Relaxed structures from a DFT study of these cases:
- the reaction AcOH → OAc* + H* (by O-H scission; AcOH = acetic acid) on Cu2O(100) with 5.6 bridging OH per nm² (a model of copper's native oxide)
- the reaction OH* + AcOH → OAc* + H2O (AcOH = acetic acid) on Cu2O(100) with 5.6 bridging OH per nm² (a model of copper's native oxide)
- acetic acid adsorbed on Cu2O(100) with 5.6 bridging OH per nm² (a model of copper's native oxide)

They can include metastable forms and reference structures, such as a clean host or a free molecule. Learned potentials proposed many of the starting structures, and made any amorphous part.

A slab (C2Cu64H20O42), relaxed in r2SCAN+rVV10 with the first 56 atoms held:
128
Lattice="11.9648 0 0 0 11.9648 0 0 0 27.5" pbc="T T F"
H 2.984 0.804 6.008
H 8.967 0.816 6.012
H 5.975 3.802 6.002
H 11.955 3.81 6.005
H 2.991 6.791 6.003
H 8.97 6.787 6
H -0.001 9.783 6.015
H 5.982 9.79 6.003
O 5.976 2.989 6.521
O 11.957 2.994 6.521
O 2.989 5.976 6.522
O 8.971 5.975 6.521
O 5.98 8.975 6.521
O 11.962 8.967 6.53
O 2.984 11.954 6.526
O 8.966 11.963 6.525
Cu 1.565 0.014 7.71
Cu 4.402 0.014 7.711
Cu 7.549 0.019 7.712
Cu 10.384 0.017 7.71
Cu 1.411 3.013 7.706
Cu 4.558 3.011 7.706
Cu 7.394 3.013 7.707
Cu 10.54 3.014 7.707
Cu 1.57 6.001 7.706
Cu 4.406 5.999 7.708
Cu 7.552 5.999 7.706
Cu 10.388 6.001 7.708
Cu 1.416 8.988 7.714
Cu 4.563 8.997 7.706
Cu 7.397 8.995 7.708
Cu 10.542 8.988 7.713
O 5.975 0.001 8.656
O 2.984 2.988 8.651
O 8.967 2.99 8.653
O 5.98 5.982 8.652
O 11.962 5.983 8.652
O 2.992 8.972 8.655
O 8.968 8.971 8.656
O 11.957 11.963 8.655
Cu 2.983 1.487 9.714
Cu 5.978 1.505 9.71
Cu 8.969 1.488 9.714
Cu 11.958 1.503 9.708
Cu 2.985 4.491 9.708
Cu 5.98 4.481 9.716
Cu 8.97 4.493 9.71
Cu 11.96 4.482 9.714
Cu 2.989 7.469 9.715
Cu 5.978 7.486 9.708
Cu 8.969 7.469 9.718
Cu 11.961 7.485 9.71
Cu 2.986 10.476 9.71
Cu 5.977 10.464 9.718
Cu 8.969 10.476 9.71
Cu 11.958 10.46 9.715
O 6.008 2.99 10.788
O 11.941 2.991 10.786
O 2.98 5.976 10.789
O 8.99 5.978 10.794
O -0.001 8.97 10.794
O 5.988 8.971 10.792
O 2.98 11.962 10.79
O 8.941 11.962 10.793
Cu 1.479 2.992 11.841
Cu 4.509 2.987 11.845
Cu 4.485 5.978 11.85
Cu 7.489 2.984 11.876
Cu 10.465 2.986 11.881
Cu 1.5 5.989 11.884
Cu 7.498 5.979 11.864
Cu 10.476 5.991 11.88
Cu 1.502 8.963 11.86
Cu 4.504 8.963 11.874
Cu 7.47 8.97 11.877
Cu 10.477 8.974 11.876
Cu 1.482 11.95 11.858
Cu 4.463 11.944 11.88
Cu 7.46 11.949 11.884
Cu 10.438 11.957 11.859
O 2.995 2.998 12.879
O 5.99 5.99 12.912
O 3.003 8.942 12.923
O 8.972 8.974 12.935
O 11.94 11.958 12.914
O 8.975 2.984 12.957
O 0.003 6.003 12.956
O 5.961 11.927 12.95
Cu 3.033 7.34 13.834
Cu 2.966 1.447 13.851
Cu 8.985 1.404 13.893
Cu 0.003 1.57 13.855
Cu 5.98 1.552 13.872
Cu 0.021 4.418 13.881
Cu 6.002 4.411 13.854
Cu 3.036 4.545 13.858
Cu 8.991 4.567 13.886
Cu 8.992 7.405 13.883
Cu 0.063 7.57 13.915
Cu 6.005 7.57 13.853
Cu 0.028 10.393 13.878
Cu 5.943 10.352 13.896
Cu 2.949 10.535 13.857
Cu 8.996 10.541 13.889
O 2.823 0.026 15.001
O 0 2.986 15.048
O 5.968 2.989 15.035
O 3.058 5.941 15.063
O 8.967 5.99 15.069
O 5.998 8.945 15.136
O 0.071 8.995 15.077
O 8.96 11.951 15.081
H 3.901 5.943 15.535
H 0.822 2.967 15.554
H 6.778 2.985 15.561
H 9.784 5.993 15.584
H 0.925 9.045 15.552
H 6.869 8.965 15.557
H 9.776 11.95 15.598
H 3.532 11.955 15.653
O 2.649 9.138 16.193
H 4.882 8.446 16.292
C 3.084 8.277 16.944
O 4.366 7.947 16.989
H 1.92 6.579 17.298
C 2.225 7.467 17.859
H 1.335 8.03 18.128
H 2.772 7.146 18.742

A slab (C2Cu64H20O42), relaxed in r2SCAN+rVV10 with the first 56 atoms held:
128
Lattice="11.9648 0 0 0 11.9648 0 0 0 27.5" pbc="T T F"
H 2.984 0.804 6.008
H 8.967 0.816 6.012
H 5.975 3.802 6.002
H 11.955 3.81 6.005
H 2.991 6.791 6.003
H 8.97 6.787 6
H -0.001 9.783 6.015
H 5.982 9.79 6.003
O 5.976 2.989 6.521
O 11.957 2.994 6.521
O 2.989 5.976 6.522
O 8.971 5.975 6.521
O 5.98 8.975 6.521
O 11.962 8.967 6.53
O 2.984 11.954 6.526
O 8.966 11.963 6.525
Cu 1.565 0.014 7.71
Cu 4.402 0.014 7.711
Cu 7.549 0.019 7.712
Cu 10.384 0.017 7.71
Cu 1.411 3.013 7.706
Cu 4.558 3.011 7.706
Cu 7.394 3.013 7.707
Cu 10.54 3.014 7.707
Cu 1.57 6.001 7.706
Cu 4.406 5.999 7.708
Cu 7.552 5.999 7.706
Cu 10.388 6.001 7.708
Cu 1.416 8.988 7.714
Cu 4.563 8.997 7.706
Cu 7.397 8.995 7.708
Cu 10.542 8.988 7.713
O 5.975 0.001 8.656
O 2.984 2.988 8.651
O 8.967 2.99 8.653
O 5.98 5.982 8.652
O 11.962 5.983 8.652
O 2.992 8.972 8.655
O 8.968 8.971 8.656
O 11.957 11.963 8.655
Cu 2.983 1.487 9.714
Cu 5.978 1.505 9.71
Cu 8.969 1.488 9.714
Cu 11.958 1.503 9.708
Cu 2.985 4.491 9.708
Cu 5.98 4.481 9.716
Cu 8.97 4.493 9.71
Cu 11.96 4.482 9.714
Cu 2.989 7.469 9.715
Cu 5.978 7.486 9.708
Cu 8.969 7.469 9.718
Cu 11.961 7.485 9.71
Cu 2.986 10.476 9.71
Cu 5.977 10.464 9.718
Cu 8.969 10.476 9.71
Cu 11.958 10.46 9.715
O 6.009 2.99 10.788
O 11.939 2.99 10.786
O 2.981 5.976 10.789
O 8.991 5.978 10.794
O 0 8.97 10.793
O 5.987 8.971 10.791
O 2.983 11.962 10.79
O 8.946 11.962 10.792
Cu 1.479 2.992 11.839
Cu 4.509 2.989 11.844
Cu 4.484 5.979 11.85
Cu 7.491 2.982 11.875
Cu 10.465 2.985 11.881
Cu 1.502 5.99 11.885
Cu 7.498 5.978 11.864
Cu 10.477 5.992 11.878
Cu 1.503 8.965 11.858
Cu 4.503 8.964 11.873
Cu 7.47 8.971 11.874
Cu 10.477 8.973 11.872
Cu 1.487 11.95 11.861
Cu 4.467 11.943 11.879
Cu 7.465 11.948 11.883
Cu 10.443 11.955 11.858
O 2.995 3.001 12.877
O 5.99 5.988 12.911
O 3.003 8.948 12.923
O 8.972 8.974 12.931
O 5.966 11.926 12.948
O 11.945 11.958 12.915
O 8.976 2.981 12.958
O 0.004 6.002 12.954
Cu 2.984 1.45 13.85
Cu 3.039 7.345 13.831
Cu 8.997 1.401 13.893
Cu 5.986 1.55 13.87
Cu 0.011 1.57 13.856
Cu 0.029 4.418 13.881
Cu 6.011 4.409 13.852
Cu 3.04 4.547 13.856
Cu 8.987 4.566 13.885
Cu 8.984 7.404 13.879
Cu 0.078 7.568 13.913
Cu 6.015 7.569 13.85
Cu 5.948 10.35 13.894
Cu 0.04 10.392 13.876
Cu 2.967 10.54 13.857
Cu 9.007 10.539 13.888
O 2.856 0.03 15.005
O 0.014 2.986 15.049
O 5.981 2.987 15.033
O 3.07 5.946 15.059
O 8.96 5.989 15.066
O 6.013 8.943 15.133
O 0.093 8.993 15.073
O 8.98 11.948 15.081
H 0.839 2.968 15.55
H 3.916 5.946 15.526
H 0.949 9.044 15.544
H 6.886 8.965 15.55
H 6.793 2.983 15.555
H 9.777 5.994 15.58
H 9.799 11.947 15.592
H 3.577 11.962 15.643
O 2.675 9.134 16.185
H 4.904 8.439 16.29
C 3.108 8.283 16.948
O 4.388 7.944 16.99
H 2.034 6.542 17.401
C 2.25 7.497 17.886
H 1.315 8.022 18.06
H 2.768 7.297 18.821

A slab (C2Cu64H20O42), relaxed in r2SCAN+rVV10 with the first 56 atoms held:
128
Lattice="11.9648 0 0 0 11.9648 0 0 0 27.5" pbc="T T F"
H 2.984 0.804 6.008
H 8.967 0.816 6.012
H 5.975 3.802 6.002
H 11.955 3.81 6.005
H 2.991 6.791 6.003
H 8.97 6.787 6
H -0.001 9.783 6.015
H 5.982 9.79 6.003
O 5.976 2.989 6.521
O 11.957 2.994 6.521
O 2.989 5.976 6.522
O 8.971 5.975 6.521
O 5.98 8.975 6.521
O 11.962 8.967 6.53
O 2.984 11.954 6.526
O 8.966 11.963 6.525
Cu 1.565 0.014 7.71
Cu 4.402 0.014 7.711
Cu 7.549 0.019 7.712
Cu 10.384 0.017 7.71
Cu 1.411 3.013 7.706
Cu 4.558 3.011 7.706
Cu 7.394 3.013 7.707
Cu 10.54 3.014 7.707
Cu 1.57 6.001 7.706
Cu 4.406 5.999 7.708
Cu 7.552 5.999 7.706
Cu 10.388 6.001 7.708
Cu 1.416 8.988 7.714
Cu 4.563 8.997 7.706
Cu 7.397 8.995 7.708
Cu 10.542 8.988 7.713
O 5.975 0.001 8.656
O 2.984 2.988 8.651
O 8.967 2.99 8.653
O 5.98 5.982 8.652
O 11.962 5.983 8.652
O 2.992 8.972 8.655
O 8.968 8.971 8.656
O 11.957 11.963 8.655
Cu 2.983 1.487 9.714
Cu 5.978 1.505 9.71
Cu 8.969 1.488 9.714
Cu 11.958 1.503 9.708
Cu 2.985 4.491 9.708
Cu 5.98 4.481 9.716
Cu 8.97 4.493 9.71
Cu 11.96 4.482 9.714
Cu 2.989 7.469 9.715
Cu 5.978 7.486 9.708
Cu 8.969 7.469 9.718
Cu 11.961 7.485 9.71
Cu 2.986 10.476 9.71
Cu 5.977 10.464 9.718
Cu 8.969 10.476 9.71
Cu 11.958 10.46 9.715
O 6.013 2.991 10.788
O 11.937 2.989 10.785
O 2.988 5.976 10.788
O 8.947 5.978 10.794
O -0.001 8.97 10.793
O 5.987 8.971 10.791
O 2.98 11.963 10.791
O 8.991 11.962 10.792
Cu 1.478 2.979 11.836
Cu 4.512 2.984 11.841
Cu 7.494 2.987 11.877
Cu 10.464 2.986 11.883
Cu 1.491 5.986 11.858
Cu 4.471 5.99 11.878
Cu 7.466 5.987 11.885
Cu 10.446 5.978 11.858
Cu 1.503 8.97 11.857
Cu 4.502 8.971 11.873
Cu 7.469 8.965 11.876
Cu 10.476 8.961 11.873
Cu 1.501 11.944 11.886
Cu 10.476 11.944 11.877
Cu 4.484 11.956 11.852
Cu 7.5 11.957 11.864
O 2.995 2.967 12.871
O 11.949 5.975 12.913
O 3.002 8.984 12.922
O 8.971 8.96 12.933
O 5.992 11.946 12.912
O 8.977 2.984 12.962
O 5.968 6.008 12.951
O 0.003 11.932 12.954
Cu 2.998 4.517 13.846
Cu 3.05 10.588 13.829
Cu 3.05 1.422 13.852
Cu 8.997 1.4 13.889
Cu 0.037 1.551 13.88
Cu 6.016 1.56 13.854
Cu 0.019 4.399 13.854
Cu 5.994 4.419 13.872
Cu 8.997 4.566 13.895
Cu 2.984 7.392 13.857
Cu 9.008 7.394 13.888
Cu 0.036 7.539 13.877
Cu 5.949 7.585 13.896
Cu 0.067 10.364 13.91
Cu 6.009 10.366 13.854
Cu 8.999 10.528 13.882
O 0.029 2.983 15.047
O 5.991 2.981 15.036
O 2.888 5.935 15.004
O 3.086 0.025 15.056
O 8.982 5.985 15.082
O 0.084 8.939 15.071
O 6.011 8.991 15.136
O 8.981 11.941 15.072
H 3.935 0.029 15.519
H 0.857 3.003 15.542
H 0.943 8.895 15.54
H 6.886 8.973 15.549
H 6.806 2.985 15.554
H 3.622 5.962 15.629
H 9.802 5.986 15.592
H 9.801 11.938 15.581
O 2.662 8.816 16.157
H 4.898 9.48 16.305
C 3.093 9.659 16.931
O 4.378 9.972 17.004
H 1.849 11.305 17.249
C 2.221 10.462 17.839
H 1.369 9.866 18.158
H 2.774 10.85 18.691

A slab (C2Cu64H20O42), relaxed in r2SCAN+rVV10 with the first 56 atoms held:
128
Lattice="11.9648 0 0 0 11.9648 0 0 0 27.5" pbc="T T F"
H 2.984 0.804 6.008
H 8.967 0.816 6.012
H 5.975 3.802 6.002
H 11.955 3.81 6.005
H 2.991 6.791 6.003
H 8.97 6.787 6
H -0.001 9.783 6.015
H 5.982 9.79 6.003
O 5.976 2.989 6.521
O 11.957 2.994 6.521
O 2.989 5.976 6.522
O 8.971 5.975 6.521
O 5.98 8.975 6.521
O 11.962 8.967 6.53
O 2.984 11.954 6.526
O 8.966 11.963 6.525
Cu 1.565 0.014 7.71
Cu 4.402 0.014 7.711
Cu 7.549 0.019 7.712
Cu 10.384 0.017 7.71
Cu 1.411 3.013 7.706
Cu 4.558 3.011 7.706
Cu 7.394 3.013 7.707
Cu 10.54 3.014 7.707
Cu 1.57 6.001 7.706
Cu 4.406 5.999 7.708
Cu 7.552 5.999 7.706
Cu 10.388 6.001 7.708
Cu 1.416 8.988 7.714
Cu 4.563 8.997 7.706
Cu 7.397 8.995 7.708
Cu 10.542 8.988 7.713
O 5.975 0.001 8.656
O 2.984 2.988 8.651
O 8.967 2.99 8.653
O 5.98 5.982 8.652
O 11.962 5.983 8.652
O 2.992 8.972 8.655
O 8.968 8.971 8.656
O 11.957 11.963 8.655
Cu 2.983 1.487 9.714
Cu 5.978 1.505 9.71
Cu 8.969 1.488 9.714
Cu 11.958 1.503 9.708
Cu 2.985 4.491 9.708
Cu 5.98 4.481 9.716
Cu 8.97 4.493 9.71
Cu 11.96 4.482 9.714
Cu 2.989 7.469 9.715
Cu 5.978 7.486 9.708
Cu 8.969 7.469 9.718
Cu 11.961 7.485 9.71
Cu 2.986 10.476 9.71
Cu 5.977 10.464 9.718
Cu 8.969 10.476 9.71
Cu 11.958 10.46 9.715
O 0.024 2.989 10.785
O 5.96 2.991 10.79
O 3.005 5.977 10.79
O 8.962 5.976 10.792
O 0.007 8.97 10.793
O 5.985 8.971 10.792
O 2.958 11.962 10.793
O 8.964 11.963 10.79
Cu 7.464 2.99 11.844
Cu 10.492 2.988 11.845
Cu 1.505 2.983 11.873
Cu 4.482 2.984 11.881
Cu 1.514 5.979 11.863
Cu 4.49 5.99 11.876
Cu 7.48 5.988 11.884
Cu 10.465 5.98 11.854
Cu 1.49 8.97 11.876
Cu 4.499 8.973 11.874
Cu 7.487 8.966 11.857
Cu 10.488 8.965 11.875
Cu 1.478 11.949 11.884
Cu 7.466 11.95 11.859
Cu 10.446 11.946 11.88
Cu 4.457 11.954 11.858
O 8.979 2.996 12.883
O 0.008 5.992 12.914
O 8.986 8.948 12.922
O 2.993 8.972 12.932
O 5.959 11.953 12.914
O 2.991 2.982 12.954
O 5.982 6.002 12.953
O 11.944 11.931 12.95
Cu 9.015 7.341 13.824
Cu 3.004 1.402 13.89
Cu 8.954 1.444 13.855
Cu 0.001 1.554 13.873
Cu 5.987 1.565 13.855
Cu 0.024 4.413 13.854
Cu 6.002 4.418 13.879
Cu 9.013 4.543 13.861
Cu 3.003 4.566 13.884
Cu 3.007 7.403 13.881
Cu 0.031 7.574 13.853
Cu 6.05 7.568 13.912
Cu 6.018 10.389 13.88
Cu 11.932 10.356 13.897
Cu 3.017 10.538 13.887
Cu 8.94 10.537 13.86
O 8.823 0.024 15.009
O 5.98 2.984 15.045
O 11.956 2.991 15.036
O 9.033 5.946 15.058
O 2.978 5.988 15.068
O 0.031 8.949 15.136
O 6.068 8.989 15.077
O 2.982 11.949 15.079
H 9.876 5.947 15.531
H 6.925 9.037 15.547
H 0.802 2.988 15.561
H 6.8 2.968 15.554
H 3.793 5.989 15.585
H 0.905 8.97 15.552
H 3.798 11.948 15.595
H 9.544 11.958 15.649
O 8.647 9.096 16.193
H 10.887 8.428 16.29
C 9.085 8.215 16.919
O 10.37 7.897 16.963
H 7.248 7.283 17.408
C 8.233 7.416 17.851
H 8.684 6.455 18.081
H 8.116 7.98 18.779

A slab (C2Cu64H20O42), relaxed in r2SCAN+rVV10 with the first 56 atoms held:
128
Lattice="11.9648 0 0 0 11.9648 0 0 0 27.5" pbc="T T F"
H 2.984 0.804 6.008
H 8.967 0.816 6.012
H 5.975 3.802 6.002
H 11.955 3.81 6.005
H 2.991 6.791 6.003
H 8.97 6.787 6
H -0.001 9.783 6.015
H 5.982 9.79 6.003
O 5.976 2.989 6.521
O 11.957 2.994 6.521
O 2.989 5.976 6.522
O 8.971 5.975 6.521
O 5.98 8.975 6.521
O 11.962 8.967 6.53
O 2.984 11.954 6.526
O 8.966 11.963 6.525
Cu 1.565 0.014 7.71
Cu 4.402 0.014 7.711
Cu 7.549 0.019 7.712
Cu 10.384 0.017 7.71
Cu 1.411 3.013 7.706
Cu 4.558 3.011 7.706
Cu 7.394 3.013 7.707
Cu 10.54 3.014 7.707
Cu 1.57 6.001 7.706
Cu 4.406 5.999 7.708
Cu 7.552 5.999 7.706
Cu 10.388 6.001 7.708
Cu 1.416 8.988 7.714
Cu 4.563 8.997 7.706
Cu 7.397 8.995 7.708
Cu 10.542 8.988 7.713
O 5.975 0.001 8.656
O 2.984 2.988 8.651
O 8.967 2.99 8.653
O 5.98 5.982 8.652
O 11.962 5.983 8.652
O 2.992 8.972 8.655
O 8.968 8.971 8.656
O 11.957 11.963 8.655
Cu 2.983 1.487 9.714
Cu 5.978 1.505 9.71
Cu 8.969 1.488 9.714
Cu 11.958 1.503 9.708
Cu 2.985 4.491 9.708
Cu 5.98 4.481 9.716
Cu 8.97 4.493 9.71
Cu 11.96 4.482 9.714
Cu 2.989 7.469 9.715
Cu 5.978 7.486 9.708
Cu 8.969 7.469 9.718
Cu 11.961 7.485 9.71
Cu 2.986 10.476 9.71
Cu 5.977 10.464 9.718
Cu 8.969 10.476 9.71
Cu 11.958 10.46 9.715
O 8.962 -0.001 10.789
O 6 2.989 10.792
O 11.942 2.99 10.79
O 2.981 5.976 10.79
O 8.989 5.978 10.79
O 5.973 8.97 10.788
O 11.949 8.97 10.788
O 3.005 11.963 10.796
Cu 4.486 5.951 11.848
Cu 1.492 8.972 11.837
Cu 4.467 8.965 11.837
Cu 1.504 0.003 11.862
Cu 1.48 2.979 11.85
Cu 4.503 2.978 11.857
Cu 7.487 2.999 11.875
Cu 10.463 3.008 11.884
Cu 1.492 5.971 11.871
Cu 7.515 5.985 11.884
Cu 10.463 5.989 11.889
Cu 7.459 8.968 11.864
Cu 10.46 8.983 11.865
Cu 7.492 11.941 11.891
Cu 4.499 11.951 11.878
Cu 10.45 11.958 11.869
O 11.958 0.006 12.917
O 2.992 2.975 12.901
O 5.994 5.945 12.909
O 11.963 5.969 12.949
O 2.981 8.968 12.912
O 8.958 8.981 12.915
O 8.971 3.046 12.961
O 5.997 11.923 12.959
Cu 2.982 7.372 13.838
Cu 9.09 7.389 13.832
Cu 5.768 7.516 13.828
Cu 2.994 10.558 13.847
Cu 3.005 1.413 13.863
Cu 6.01 1.544 13.884
Cu 9.002 1.46 13.886
Cu 0.009 1.572 13.874
Cu 0.03 4.395 13.89
Cu 6.007 4.386 13.874
Cu 2.991 4.539 13.86
Cu 8.986 4.62 13.915
Cu 0.136 7.548 13.878
Cu 0.135 10.406 13.866
Cu 5.839 10.355 13.905
Cu 8.991 10.555 13.87
O 8.965 0.027 15.048
O 2.944 5.957 15.041
O 5.516 8.913 15.011
O 0.268 8.982 15.029
O 2.972 0.002 15.055
O 5.989 2.971 15.063
O 11.961 2.979 15.075
O 9.049 6.029 15.143
H 1.142 8.985 15.439
H 0.812 2.969 15.591
H 6.807 2.968 15.575
H 3.75 5.967 15.572
H 9.921 6.025 15.562
H 9.776 11.947 15.571
H 3.791 11.961 15.567
H 6.126 8.775 15.746
O 9.398 8.968 16.065
H 8.119 7.046 16.204
C 8.387 8.86 16.728
O 7.669 7.726 16.779
H 7.607 10.814 16.845
C 7.793 9.979 17.526
H 6.881 9.685 18.04
H 8.532 10.321 18.251

A slab (C2Cu64H20O42), relaxed in r2SCAN+rVV10 with the first 56 atoms held:
128
Lattice="11.9648 0 0 0 11.9648 0 0 0 27.5" pbc="T T F"
H 2.984 0.804 6.008
H 8.967 0.816 6.012
H 5.975 3.802 6.002
H 11.955 3.81 6.005
H 2.991 6.791 6.003
H 8.97 6.787 6
H -0.001 9.783 6.015
H 5.982 9.79 6.003
O 5.976 2.989 6.521
O 11.957 2.994 6.521
O 2.989 5.976 6.522
O 8.971 5.975 6.521
O 5.98 8.975 6.521
O 11.962 8.967 6.53
O 2.984 11.954 6.526
O 8.966 11.963 6.525
Cu 1.565 0.014 7.71
Cu 4.402 0.014 7.711
Cu 7.549 0.019 7.712
Cu 10.384 0.017 7.71
Cu 1.411 3.013 7.706
Cu 4.558 3.011 7.706
Cu 7.394 3.013 7.707
Cu 10.54 3.014 7.707
Cu 1.57 6.001 7.706
Cu 4.406 5.999 7.708
Cu 7.552 5.999 7.706
Cu 10.388 6.001 7.708
Cu 1.416 8.988 7.714
Cu 4.563 8.997 7.706
Cu 7.397 8.995 7.708
Cu 10.542 8.988 7.713
O 5.975 0.001 8.656
O 2.984 2.988 8.651
O 8.967 2.99 8.653
O 5.98 5.982 8.652
O 11.962 5.983 8.652
O 2.992 8.972 8.655
O 8.968 8.971 8.656
O 11.957 11.963 8.655
Cu 2.983 1.487 9.714
Cu 5.978 1.505 9.71
Cu 8.969 1.488 9.714
Cu 11.958 1.503 9.708
Cu 2.985 4.491 9.708
Cu 5.98 4.481 9.716
Cu 8.97 4.493 9.71
Cu 11.96 4.482 9.714
Cu 2.989 7.469 9.715
Cu 5.978 7.486 9.708
Cu 8.969 7.469 9.718
Cu 11.961 7.485 9.71
Cu 2.986 10.476 9.71
Cu 5.977 10.464 9.718
Cu 8.969 10.476 9.71
Cu 11.958 10.46 9.715
O 5.989 2.991 10.791
O 11.954 2.989 10.788
O 2.993 5.977 10.789
O 8.967 5.977 10.794
O 0.029 8.97 10.791
O 5.978 8.97 10.791
O 2.958 11.962 10.79
O 8.959 11.962 10.789
Cu 7.455 11.948 11.843
Cu 1.485 2.988 11.857
Cu 4.498 2.983 11.866
Cu 7.476 2.993 11.874
Cu 10.471 2.985 11.873
Cu 1.505 5.977 11.867
Cu 4.483 5.979 11.865
Cu 7.478 5.976 11.875
Cu 10.464 5.973 11.864
Cu 1.512 8.971 11.88
Cu 4.501 8.974 11.886
Cu 7.48 8.953 11.854
Cu 10.5 8.953 11.858
Cu 1.468 11.955 11.869
Cu 4.453 11.953 11.857
Cu 10.441 11.954 11.873
O 2.99 2.988 12.916
O 8.976 2.991 12.941
O 0.003 5.976 12.923
O 5.977 5.982 12.938
O 8.993 8.929 12.904
O 11.937 11.948 12.937
O 5.957 11.95 12.907
O 3.006 8.975 12.955
Cu 6.016 1.609 13.78
Cu 2.924 1.416 13.862
Cu 8.878 1.407 13.864
Cu 11.959 1.561 13.874
Cu 0.006 4.406 13.872
Cu 5.979 4.414 13.892
Cu 3.003 4.556 13.871
Cu 8.98 4.559 13.894
Cu 3.012 7.396 13.888
Cu 8.995 7.375 13.878
Cu 0.006 7.543 13.879
Cu 6.015 7.559 13.879
Cu 6.022 10.381 13.864
Cu 11.949 10.375 13.884
Cu 2.974 10.546 13.904
Cu 8.932 10.495 13.856
O 8.726 11.922 14.998
O 2.858 0.011 15.054
O 5.942 2.98 15.062
O 11.923 2.985 15.05
O 2.981 5.969 15.063
O 8.935 5.974 15.08
O 6.065 8.975 15.075
O 11.921 8.956 15.069
H 6.933 8.959 15.499
H 6.732 2.914 15.627
H 0.756 2.976 15.593
H 3.791 5.966 15.588
H 9.73 5.969 15.627
H 0.762 8.966 15.6
H 9.383 0.005 15.701
H 3.614 0.078 15.659
H 5.127 1.913 16.188
O 5.031 1.068 16.698
O 7.178 1.546 17.145
H 6.001 10.64 17.102
C 6.245 0.778 17.213
C 6.274 11.391 17.848
H 7.264 11.19 18.245
H 5.53 11.34 18.644

A slab (Cu64H16O40), relaxed in r2SCAN+rVV10 with the first 56 atoms held:
120
Lattice="11.9648 0 0 0 11.9648 0 0 0 27.5" pbc="T T F"
H 2.984 0.804 6.008
H 8.967 0.816 6.012
H 5.975 3.802 6.002
H 11.955 3.81 6.005
H 2.991 6.791 6.003
H 8.97 6.787 6
H -0.001 9.783 6.015
H 5.982 9.79 6.003
O 5.976 2.989 6.521
O 11.957 2.994 6.521
O 2.989 5.976 6.522
O 8.971 5.975 6.521
O 5.98 8.975 6.521
O 11.962 8.967 6.53
O 2.984 11.954 6.526
O 8.966 11.963 6.525
Cu 1.565 0.014 7.71
Cu 4.402 0.014 7.711
Cu 7.549 0.019 7.712
Cu 10.384 0.017 7.71
Cu 1.411 3.013 7.706
Cu 4.558 3.011 7.706
Cu 7.394 3.013 7.707
Cu 10.54 3.014 7.707
Cu 1.57 6.001 7.706
Cu 4.406 5.999 7.708
Cu 7.552 5.999 7.706
Cu 10.388 6.001 7.708
Cu 1.416 8.988 7.714
Cu 4.563 8.997 7.706
Cu 7.397 8.995 7.708
Cu 10.542 8.988 7.713
O 5.975 0.001 8.656
O 2.984 2.988 8.651
O 8.967 2.99 8.653
O 5.98 5.982 8.652
O 11.962 5.983 8.652
O 2.992 8.972 8.655
O 8.968 8.971 8.656
O 11.957 11.963 8.655
Cu 2.983 1.487 9.714
Cu 5.978 1.505 9.71
Cu 8.969 1.488 9.714
Cu 11.958 1.503 9.708
Cu 2.985 4.491 9.708
Cu 5.98 4.481 9.716
Cu 8.97 4.493 9.71
Cu 11.96 4.482 9.714
Cu 2.989 7.469 9.715
Cu 5.978 7.486 9.708
Cu 8.969 7.469 9.718
Cu 11.961 7.485 9.71
Cu 2.986 10.476 9.71
Cu 5.977 10.464 9.718
Cu 8.969 10.476 9.71
Cu 11.958 10.46 9.715
O 5.994 2.99 10.791
O 11.955 2.99 10.788
O 2.983 5.977 10.789
O 8.977 5.977 10.793
O 5.988 8.97 10.79
O 11.958 8.97 10.793
O 2.981 11.962 10.791
O 8.958 11.962 10.79
Cu 1.487 2.989 11.856
Cu 4.5 2.988 11.86
Cu 7.484 2.983 11.868
Cu 10.472 2.986 11.874
Cu 1.501 5.986 11.875
Cu 4.479 5.983 11.859
Cu 7.488 5.979 11.871
Cu 10.467 5.979 11.869
Cu 1.489 8.959 11.863
Cu 4.501 8.962 11.869
Cu 7.476 8.968 11.868
Cu 10.472 8.968 11.874
Cu 1.488 11.953 11.863
Cu 4.474 11.954 11.864
Cu 7.471 11.959 11.869
Cu 10.452 11.956 11.86
O 2.994 2.999 12.911
O 8.977 2.98 12.941
O 0.001 5.985 12.936
O 5.981 5.982 12.922
O 2.995 8.955 12.921
O 8.972 8.97 12.938
O 5.972 11.941 12.931
O 11.953 11.954 12.924
Cu 2.98 1.423 13.854
Cu 8.995 1.406 13.884
Cu 0.017 1.565 13.867
Cu 5.993 1.557 13.865
Cu 0.015 4.409 13.874
Cu 5.995 4.407 13.865
Cu 3.022 4.563 13.873
Cu 9 4.56 13.879
Cu 3.021 7.382 13.87
Cu 8.992 7.396 13.88
Cu 0.036 7.557 13.883
Cu 5.987 7.553 13.874
Cu 0.034 10.383 13.875
Cu 5.986 10.369 13.878
Cu 2.978 10.534 13.859
Cu 8.994 10.54 13.887
O 5.967 2.982 15.042
O 2.923 11.963 15.031
O 11.955 2.985 15.051
O 3 5.973 15.068
O 8.973 5.977 15.064
O 0.026 8.971 15.07
O 5.956 8.959 15.072
O 8.97 11.956 15.073
H 3.713 0.002 15.585
H 0.799 2.985 15.578
H 6.775 2.981 15.571
H 3.817 5.973 15.583
H 9.784 5.975 15.587
H 0.845 8.972 15.581
H 6.769 8.959 15.592
H 9.78 11.959 15.596
